Relaxed surfaces of Ge5Te6 (C2/m)

Miller indices refer to the conventional cell with roughly a = 7.1 Å, b = 12.3 Å, c = 7.1 Å, beta = 109.5°. A slab's termination, or an adsorbate's site, needn't be the most stable one. Unless it was free, the lattice is the bulk crystal's, which may come from another functional.

A (13-2) slab (20 Ge and 24 Te atoms), relaxed in r2SCAN+rVV10:
44
Lattice="9.2105 0 0 2.918 11.9897 0 0 0 26.3729" pbc="T T F"
Te 4.491 9.628 7.029
Te 9.057 8.624 7.591
Te 7.901 0.474 8.267
Ge 6.646 9.057 8.422
Ge 3.243 7.751 8.913
Ge 4.02 11.442 9.115
Ge 1.94 3.552 9.405
Ge 9.609 10.41 9.532
Te 5.752 6.986 9.744
Te 4.583 3.138 9.772
Te 6.939 11.24 9.856
Ge 7.616 2.254 10.475
Te 2.879 9.668 10.882
Te 1.826 5.837 11.034
Te 1.044 1.791 11.322
Ge 4.045 1.546 11.931
Ge 4.458 5.213 11.935
Ge 5.596 9.154 12.02
Te 8.349 8.532 12.414
Te 6.644 0.659 12.455
Te 7.464 4.667 12.532
Ge 10.161 4.071 13.004
Ge 1.968 7.918 13.369
Te 4.664 7.323 13.841
Te 5.485 11.331 13.918
Te 3.78 3.458 13.959
Ge 6.533 2.835 14.353
Ge 7.67 6.776 14.437
Ge 8.083 10.444 14.442
Te 11.084 10.198 15.051
Te 10.303 6.153 15.339
Te 9.25 2.322 15.491
Ge 4.513 9.736 15.898
Te 5.189 0.749 16.517
Te 6.376 5.004 16.629
Te 7.546 8.852 16.601
Ge 2.52 1.58 16.841
Ge 10.189 8.438 16.968
Ge 8.108 0.548 17.258
Ge 8.886 4.239 17.46
Ge 5.483 2.933 17.951
Te 4.227 11.516 18.106
Te 3.071 3.365 18.782
Te 7.638 2.362 19.344

A (13-2) slab (30 Ge and 36 Te atoms), relaxed in r2SCAN+rVV10:
66
Lattice="9.2105 0 0 2.918 11.9897 0 0 0 31.7319" pbc="T T F"
Te 4.654 9.634 6.758
Te 9.05 8.331 7.396
Te 8.07 0.354 7.825
Ge 6.669 9.004 8.224
Ge 4.11 11.35 8.818
Ge 9.757 10.355 8.915
Ge 3.085 7.502 8.968
Ge 1.912 3.659 9.308
Te 4.574 3.104 9.7
Te 5.715 7.034 9.742
Te 7.314 11.13 9.65
Te 2.631 9.714 10.545
Ge 7.529 2.496 10.667
Te 1.881 5.864 10.953
Te 1.005 1.863 11.146
Ge 4.541 5.074 11.81
Ge 5.662 8.996 11.835
Ge 3.948 1.491 11.883
Te 6.58 0.6 12.432
Te 8.317 8.584 12.421
Te 7.415 4.579 12.462
Ge 0.972 3.894 13.207
Ge 2.051 7.963 13.415
Te 4.721 7.327 13.769
Te 5.592 11.392 13.808
Te 3.747 3.411 13.872
Ge 8.221 10.637 14.31
Ge 6.563 2.596 14.454
Ge 7.735 6.856 14.53
Te 9.265 2.086 15.189
Te 10.334 6.117 15.18
Te 11.176 10.126 15.17
Ge 4.685 9.638 15.786
Ge 2.888 1.309 15.946
Te 7.519 8.861 16.543
Te 5.607 0.82 16.562
Te 6.449 4.83 16.552
Ge 9.048 4.091 17.202
Ge 10.221 8.35 17.278
Ge 8.562 0.31 17.422
Te 3.826 7.535 17.86
Te 4.899 11.545 17.924
Te 2.852 3.62 17.963
Ge 5.522 2.984 18.317
Ge 6.601 7.052 18.525
Te 8.466 2.363 19.311
Te 9.368 6.367 19.27
Te 10.203 10.346 19.3
Ge 3.625 9.455 19.849
Ge 1.911 1.951 19.897
Ge 3.032 5.872 19.922
Te 6.568 9.084 20.586
Te 5.691 5.082 20.779
Ge 9.254 8.451 21.065
Te 4.942 1.233 21.187
Te 1.858 3.913 21.99
Te 2.999 7.843 22.032
Te 3.177 11.806 22.082
Ge 5.66 7.287 22.424
Ge 7.026 0.591 22.817
Ge 4.488 3.445 22.764
Ge 6.381 11.587 22.914
Ge 0.904 1.943 23.508
Te 8.713 10.593 23.907
Te 7.733 2.616 24.336
Te 2.919 1.312 24.974

A (110) slab (10 Ge and 12 Te atoms), relaxed in r2SCAN+rVV10:
22
Lattice="7.1107 0 0 1.2095 7.0718 0 0 0 25.0896" pbc="T T F"
Te 3.503 0.476 7.127
Ge 5.891 5.132 7.733
Te 7.118 2.149 8.044
Ge 2.614 6.991 8.76
Te 3.603 4.107 8.939
Ge 4.721 1.514 9.48
Te 7.083 5.903 10.076
Ge 1.037 3.216 10.416
Te 2.395 0.722 11.131
Ge 4.732 4.977 11.367
Te 5.968 2.555 12.037
Te 2.352 4.516 13.053
Ge 3.588 2.095 13.723
Te 5.925 6.349 13.959
Ge 7.283 3.856 14.673
Te 1.237 1.168 15.013
Ge 3.599 5.558 15.61
Te 4.717 2.965 16.151
Ge 5.707 0.081 16.329
Te 1.202 4.923 17.046
Ge 2.429 1.94 17.357
Te 4.817 6.596 17.963

A (132) slab (25 Ge and 30 Te atoms), relaxed in r2SCAN+rVV10 with the first 23 atoms held:
55
Lattice="10.9195 0 0 2.2644 12.1302 0 0 0 26.5773" pbc="T T F"
Ge 4.65 3.311 11.055
Ge 5.287 7.483 11.166
Te 6.97 4.975 11.598
Te 7.75 8.972 11.636
Te 6.215 0.914 11.66
Ge 10.116 10.601 12.115
Ge 8.486 2.645 12.228
Te 10.123 0.202 12.683
Te 10.852 4.273 12.708
Te 11.632 8.27 12.745
Ge 2.395 5.763 13.178
Ge 3.032 9.934 13.289
Ge 1.405 1.976 13.4
Te 5.352 11.598 13.832
Te 3.867 3.465 13.87
Te 4.596 7.537 13.894
Ge 6.233 5.094 14.349
Ge 6.868 9.268 14.462
Te 8.504 6.824 14.917
Te 9.233 10.896 14.942
Te 7.749 2.763 14.979
Ge 9.432 0.256 15.412
Ge 10.069 4.427 15.523
Te 1.556 2.554 6.78
Te 6.833 11.273 8.078
Ge 3.453 1.555 8.159
Te 5.495 3.175 8.171
Ge 6.84 0.793 8.989
Te 10.251 6.489 8.983
Ge 8.706 8.748 9.001
Ge 8.019 4.826 9.063
Ge 0.888 3.665 9.196
Te 10.817 10.382 9.328
Te 9.287 2.498 9.424
Ge 12.358 8.064 10.185
Te 3.122 5.717 10.417
Te 3.805 9.734 10.422
Te 2.266 1.637 10.528
Ge 6.22 11.181 10.817
Ge 10.764 8.688 15.76
Te 1.534 6.102 16.049
Te 0.677 2.021 16.16
Te 2.259 10.135 16.155
Ge 4.625 11.804 16.393
Te 5.432 5.241 17.154
Te 6.167 9.486 17.249
Ge 2.911 4.074 17.381
Ge 6.7 2.913 17.515
Te 4.468 1.25 17.594
Ge 7.879 6.946 17.589
Ge 8.277 11.121 17.577
Te 9.224 4.563 18.407
Ge 11.266 6.184 18.419
Te 10.15 8.596 18.499
Te 2.243 5.185 19.798

A (010) slab (20 Ge and 24 Te atoms), relaxed in r2SCAN+rVV10:
44
Lattice="7.1107 0 0 -2.2726 13.3486 0 0 0 26.7297" pbc="T T F"
Te 5.478 1.318 6.617
Te -0.64 12.031 6.617
Ge 3.555 0 7.714
Ge 0 0 8.367
Te 0.023 4.941 9.052
Te 4.815 8.408 9.052
Te 2.234 1.746 9.174
Te 2.604 11.602 9.174
Ge 4.749 3.253 9.388
Ge 2.419 6.674 9.382
Ge 0.089 10.096 9.388
Ge -1.136 6.674 10.829
Te 5.96 1.642 11.244
Te 3.569 5.046 11.237
Te 1.27 8.302 11.237
Te -1.122 11.707 11.244
Ge 1.027 3.567 11.348
Ge 3.811 9.781 11.348
Ge 3.555 0 11.361
Te 2.355 1.638 13.365
Ge 4.852 3.088 13.365
Te -0.061 5.105 13.365
Te 4.899 8.244 13.365
Ge -0.014 10.261 13.365
Te 2.483 11.711 13.365
Ge 3.555 0 15.369
Ge 1.027 3.567 15.381
Ge 3.811 9.781 15.381
Te 5.96 1.642 15.485
Te 3.569 5.046 15.493
Te 1.27 8.302 15.493
Te -1.122 11.707 15.485
Ge -1.136 6.674 15.901
Ge 4.749 3.253 17.341
Ge 2.419 6.674 17.348
Ge 0.089 10.096 17.341
Te 2.234 1.746 17.555
Te 2.604 11.602 17.555
Te 0.023 4.941 17.678
Te 4.815 8.408 17.678
Ge 0 0 18.363
Ge 3.555 0 19.015
Te 5.478 1.318 20.113
Te -0.64 12.031 20.113

A (131) slab (20 Ge and 24 Te atoms), relaxed in r2SCAN+rVV10 with the first 11 atoms held:
44
Lattice="9.2105 0 0 3.6875 11.0347 0 0 0 25.9985" pbc="T T F"
Ge 7.611 3.59 12.855
Ge 2.017 5.452 12.926
Te 6.506 0.894 12.985
Te 1.067 2.701 13.014
Te 4.721 4.555 13.012
Te 8.405 6.39 13.046
Ge 5.63 7.315 12.999
Te 2.855 8.24 12.953
Te 6.539 10.075 12.986
Ge 9.172 0.005 13.144
Ge 9.244 9.178 13.073
Te 7.086 0.369 6.89
Te 6.274 10.28 7.026
Ge 3.727 1.782 7.244
Te 1.201 2.935 7.205
Ge 0.327 0.518 7.617
Ge 6.652 0.622 9.619
Ge 6.667 9.89 9.846
Te 3.906 1.771 9.991
Te 7.551 3.645 9.997
Te 5.67 7.303 10.019
Te 9.3 9.116 9.985
Ge 1.129 2.897 10.082
Te 2.023 5.533 10.103
Te 3.812 10.924 10.169
Ge 4.668 4.509 10.319
Ge 8.245 6.354 10.352
Ge 3.005 8.17 15.664
Ge 6.646 10.008 15.676
Ge 6.579 0.852 15.931
Te 3.681 1.883 15.932
Te 7.305 3.751 15.909
Ge 1.006 2.705 16.038
Te 10.93 5.609 15.984
Te 5.606 7.35 15.985
Te 9.263 9.241 15.987
Te 0.029 0.011 16.052
Ge 4.588 4.637 16.155
Ge 7.422 3.572 18.626
Ge 3.919 1.893 18.682
Ge 10.994 5.413 18.738
Te 6.548 1.055 18.792
Te 10.053 2.893 18.885
Te 4.408 4.587 18.927

A (20-3) slab (25 Ge and 30 Te atoms), relaxed in r2SCAN+rVV10 with the first 22 atoms held:
55
Lattice="12.2975 0 0 -5.9753 10.7482 0 0 0 24.9039" pbc="T T F"
Te 9.615 1.578 10.491
Te -0.614 5.21 10.508
Te 1.47 8.753 10.508
Ge 6.909 0.88 11.058
Ge 8.91 4.282 11.058
Te 6.205 3.584 11.625
Te -3.924 7.157 11.607
Te -1.839 10.7 11.607
Ge 3.37 2.6 12.177
Ge 5.687 6.539 12.177
Ge -4.608 9.944 12.177
Te 0.683 1.983 12.747
Te 2.852 5.556 12.729
Te 4.921 9.188 12.747
Ge 0.147 4.858 13.296
Ge 2.148 8.259 13.296
Te 7.587 0.386 13.846
Te 9.671 3.929 13.846
Te -0.557 7.561 13.864
Ge 6.903 3.173 14.416
Ge -3.392 6.578 14.416
Ge -1.075 10.516 14.416
Te -0.01 7.239 7.009
Te -0.537 2.701 7.108
Te 3.701 9.905 7.108
Te -2.383 8.635 7.691
Ge 9.2 1.822 7.807
Ge -1.425 5.073 7.925
Ge 1.196 9.528 7.925
Te 6.15 1.245 8.251
Te 8.222 4.768 8.251
Ge 3.595 0.388 8.98
Ge 7.73 7.418 8.98
Te 2.875 3.201 9.397
Te 4.922 6.68 9.397
Te -5.313 10.359 9.39
Ge 0.24 2.427 9.746
Ge 4.317 9.359 9.746
Ge 2.236 5.919 10.101
Te -3.878 9.515 15.044
Te 4.182 2.456 15.075
Te 6.207 5.9 15.075
Ge 1.289 1.457 15.34
Ge 5.675 8.913 15.34
Te 0.804 4.393 16.084
Te 2.873 7.91 16.084
Te 11.137 0.683 16.422
Ge 0.194 7.119 16.388
Ge -1.819 3.672 16.451
Ge 2.229 10.554 16.451
Te -2.663 6.194 17.273
Te -0.385 10.067 17.273
Te 7.473 2.838 17.422
Ge 4.929 1.94 17.669
Ge 7.022 5.497 17.669

A (20-1) slab (15 Ge and 18 Te atoms), relaxed in r2SCAN+rVV10 with the first 11 atoms held:
33
Lattice="9.2105 0 0 -0.7694 9.1783 0 0 0 23.9054" pbc="T T F"
Ge 1.77 1.053 10.63
Ge 7.54 7.327 10.63
Te 4.592 1.456 11.485
Te 7.374 4.481 11.485
Te 1.034 7.52 11.511
Ge 7.367 1.696 12.38
Ge 0.83 4.603 12.38
Ge 3.923 7.966 12.38
Te 3.72 5.049 13.25
Te 0.931 1.936 13.275
Te 6.59 8.088 13.275
Ge 2.888 3.124 7.268
Ge 5.569 6.04 7.268
Te 5.538 3.378 7.681
Te 2.731 0.495 7.968
Te 8.176 6.416 7.968
Ge 5.344 0.559 9.02
Ge 8.33 3.806 9.02
Ge 1.926 6.699 9.088
Te 8.341 0.799 9.675
Te 1.882 3.973 9.707
Te 4.639 6.971 9.707
Ge 3.64 2.184 14.32
Ge 6.568 5.369 14.32
Te 6.361 2.621 14.914
Te 0.091 5.65 14.982
Te 2.819 8.616 14.982
Ge 0.461 3.084 15.737
Ge 5.406 8.461 15.737
Ge 3.065 5.651 15.821
Te 7.973 1.138 16.713
Te 2.863 3.018 16.839
Te 5.672 6.073 16.839

A (131) slab (20 Ge and 24 Te atoms), relaxed in r2SCAN+rVV10 with the first 22 atoms held:
44
Lattice="9.2105 0 0 3.6875 11.0347 0 0 0 23.2833" pbc="T T F"
Ge 3.824 1.792 10.041
Ge 7.441 3.654 10.112
Te 8.279 6.443 10.139
Te 6.491 0.903 10.2
Te 0.935 2.757 10.199
Te 4.619 4.592 10.232
Ge 1.844 5.517 10.186
Te 11.963 8.278 10.173
Te 6.407 10.131 10.172
Ge 5.457 7.38 10.26
Ge 9.074 9.242 10.331
Ge 8.38 6.411 12.953
Ge 2.786 8.273 13.024
Te 9.147 0.026 13.051
Te 3.621 1.861 13.084
Te 7.275 3.715 13.083
Te 11.047 5.522 13.112
Te 5.49 7.376 13.11
Te 9.175 9.21 13.144
Ge 6.4 10.136 13.097
Ge 6.326 0.964 13.171
Ge 9.942 2.826 13.242
Te 12.86 11.014 6.904
Te 3.739 1.849 7.168
Te 5.54 7.39 7.248
Te 9.166 9.271 7.191
Te 7.438 3.58 7.273
Te 1.84 5.462 7.277
Ge 6.584 0.806 7.485
Ge 10.125 2.758 7.527
Ge 4.498 4.652 7.539
Ge 2.975 8.345 7.453
Ge 6.583 10.07 7.464
Ge 3.746 11.001 15.744
Ge 3.642 1.86 15.756
Ge 7.182 3.812 15.798
Ge 10.871 5.583 15.82
Ge 5.268 7.308 15.83
Te 6.328 1.038 16.011
Te 11.914 8.263 16.036
Te 6.403 10.191 16.006
Te 10.027 2.77 16.115
Te 8.288 6.382 16.093
Te 4.594 4.639 16.379

A (11-3) slab (25 Ge and 30 Te atoms), relaxed in r2SCAN+rVV10 with the first 19 atoms held:
55
Lattice="7.1745 0 0 2.1637 17.7126 0 0 0 26.7161" pbc="T T F"
Te 3.551 0.023 11.833
Ge 6.097 4.38 11.767
Te 8.245 8.947 11.787
Ge 3.321 13.379 11.825
Te 7.153 1.906 12.601
Ge 2.126 6.473 12.62
Te 4.673 10.83 12.555
Ge 7.066 15.187 12.562
Te 3.537 3.868 13.346
Ge 5.868 8.283 13.358
Te 8.198 12.698 13.37
Ge 2.435 10.093 14.096
Te 4.583 14.66 14.115
Ge 4.67 1.379 14.154
Te 7.063 5.736 14.161
Ge 1.24 3.187 14.891
Te 3.491 7.62 14.929
Ge 5.638 12.186 14.949
Te 8.185 16.543 14.883
Te 3.775 14.553 6.919
Ge 3.551 1.939 7.247
Te 6.91 17.258 7.721
Ge 7.179 3.803 7.982
Te 5.647 10.282 8.249
Ge 4.329 12.525 8.47
Te 1.22 1.458 8.57
Ge 8.406 14.463 8.599
Ge 4.671 16.186 9.025
Te 4.817 3.304 9.308
Te 2.006 11.94 9.534
Ge 7.108 7.675 9.641
Ge 5.701 0.624 10.146
Te 1.203 5.165 10.087
Ge 3.811 9.596 10.201
Te 5.833 13.938 10.17
Te 2.139 15.826 10.777
Te 4.789 7.074 10.866
Ge 2.322 2.502 11.216
Te 2.395 0.71 15.645
Te 7.007 9.621 15.655
Ge 1.995 13.94 15.824
Te 6.024 2.634 16.41
Te 3.342 11.512 16.43
Ge 7.937 6.838 16.608
Ge 5.779 15.741 16.632
Ge 4.848 8.779 17.015
Te 6.888 13.289 17.225
Te 2.305 4.6 17.253
Ge 9.069 17.664 17.433
Ge 3.409 1.691 17.968
Te 3.291 15.292 17.956
Te 5.849 6.579 18.236
Ge 7.294 3.733 18.557
Te 6.832 17.061 18.839
Te 1.101 1.241 19.431

A (31-2) slab (25 Ge and 30 Te atoms), relaxed in r2SCAN+rVV10 with the first 19 atoms held:
55
Lattice="9.2105 0 0 3.0169 14.5928 0 0 0 24.9187" pbc="T T F"
Ge 5.556 5.865 10.606
Te 5.589 3.022 10.811
Ge 8.403 14.574 10.955
Te 8.504 11.77 11.184
Te 8.378 6.051 11.533
Ge 8.479 3.247 11.762
Te 8.276 0.206 11.906
Ge 11.326 11.956 12.111
Te 1.95 8.988 12.259
Ge 1.943 6.069 12.459
Te 1.935 3.15 12.66
Ge 1.77 0.183 12.808
Te 4.82 11.932 13.012
Ge 4.617 8.892 13.157
Te 4.718 6.088 13.386
Te 4.592 0.368 13.735
Ge 7.71 12.157 13.963
Te 7.506 9.117 14.108
Ge 7.54 6.273 14.312
Te 3.621 2.608 7.079
Te 6.586 11.19 7.353
Ge 6.886 14.494 7.489
Te 6.545 5.931 7.801
Te 6.482 0.01 8.222
Ge 6.201 2.814 8.2
Ge 6.993 8.654 8.165
Te 9.639 8.794 8.261
Ge 9.095 11.525 8.491
Ge 9.131 5.809 8.912
Te 9.225 3.051 8.99
Te 2.949 11.682 9.392
Ge 2.734 3.018 9.632
Te 2.894 5.816 9.65
Ge 3.014 8.933 9.752
Te 2.682 0.014 9.963
Ge 5.576 11.736 10.31
Te 5.915 8.847 10.578
Te 7.181 3.292 14.341
Ge 7.519 0.402 14.608
Te 10.414 12.125 14.956
Ge 0.871 3.206 15.166
Te 10.202 6.323 15.269
Ge 10.362 9.12 15.286
Te 0.937 0.456 15.526
Te 3.871 9.088 15.928
Ge 3.964 6.33 16.007
Ge 4.001 0.613 16.428
Te 3.457 3.344 16.658
Ge 6.894 9.324 16.719
Te 6.614 12.128 16.697
Ge 6.103 3.484 16.753
Te 6.551 6.207 17.117
Ge 9.226 12.237 17.43
Te 6.51 0.948 17.566
Te 9.475 9.53 17.84

A (31-3) slab (30 Ge and 36 Te atoms), relaxed in r2SCAN+rVV10 with the first 26 atoms held:
66
Lattice="8.1583 0 0 -2.0345 18.9294 0 0 0 25.4556" pbc="T T F"
Ge -0.01 3.009 10.614
Ge 4.069 3.317 10.661
Te 2.011 5.267 10.967
Te 6.127 5.267 10.962
Ge 4.069 7.217 11.268
Ge -0.01 7.525 11.316
Te 2.072 9.397 11.608
Te 6.066 9.397 11.605
Ge -0.01 11.428 11.923
Te 2.072 13.458 12.24
Te 6.066 13.459 12.237
Ge -0.01 15.331 12.53
Ge 4.069 15.639 12.577
Te 2.011 17.588 12.883
Te 6.127 17.589 12.878
Ge 6.104 0.609 13.184
Ge 2.024 0.917 13.232
Te -0.058 2.789 13.521
Te 4.107 2.789 13.524
Ge 2.024 4.82 13.839
Te -0.058 6.851 14.153
Te 4.107 6.851 14.156
Ge 2.024 8.723 14.446
Ge 6.104 9.031 14.494
Te 0.003 10.981 14.794
Te 4.046 10.98 14.799
Te 4.512 0.171 6.593
Te 0.469 0.4 6.585
Te 7.306 4.002 7.2
Ge 6.494 1.545 7.641
Ge 2.573 1.491 7.737
Te 3.306 3.925 7.864
Te 4.054 7.514 8.281
Te 0.099 7.702 8.369
Ge 6.235 6.042 8.479
Te 4.093 11.836 8.665
Ge 6.157 9.711 8.87
Ge 2.125 10.022 8.937
Te 0.015 11.748 8.871
Ge 2.193 13.769 9.569
Ge 6.09 14.04 9.589
Te 0.023 15.891 9.682
Te 4.03 15.906 9.681
Te 6.075 1.115 10.223
Ge 6.229 17.877 10.169
Te 2.112 0.983 10.322
Ge 6.114 12.898 15.336
Ge 2.037 13.194 15.382
Te -0.064 15.144 15.549
Te 4.14 15.118 15.538
Ge 1.968 17.275 15.562
Te 1.99 0.298 16.015
Te 6.141 0.309 15.974
Ge 4.076 2.225 16.173
Ge -0.103 2.577 16.277
Te 1.992 4.365 16.848
Ge -0.128 6.248 16.798
Ge 4.086 6.634 16.888
Te 6.092 4.295 17.13
Te 2.01 8.456 17.345
Te 6.137 8.482 17.356
Ge 4.006 10.335 17.406
Te 2.067 12.69 18.165
Te 6.14 12.717 18.152
Ge 0.022 14.566 18.213
Ge 4.091 14.57 18.251
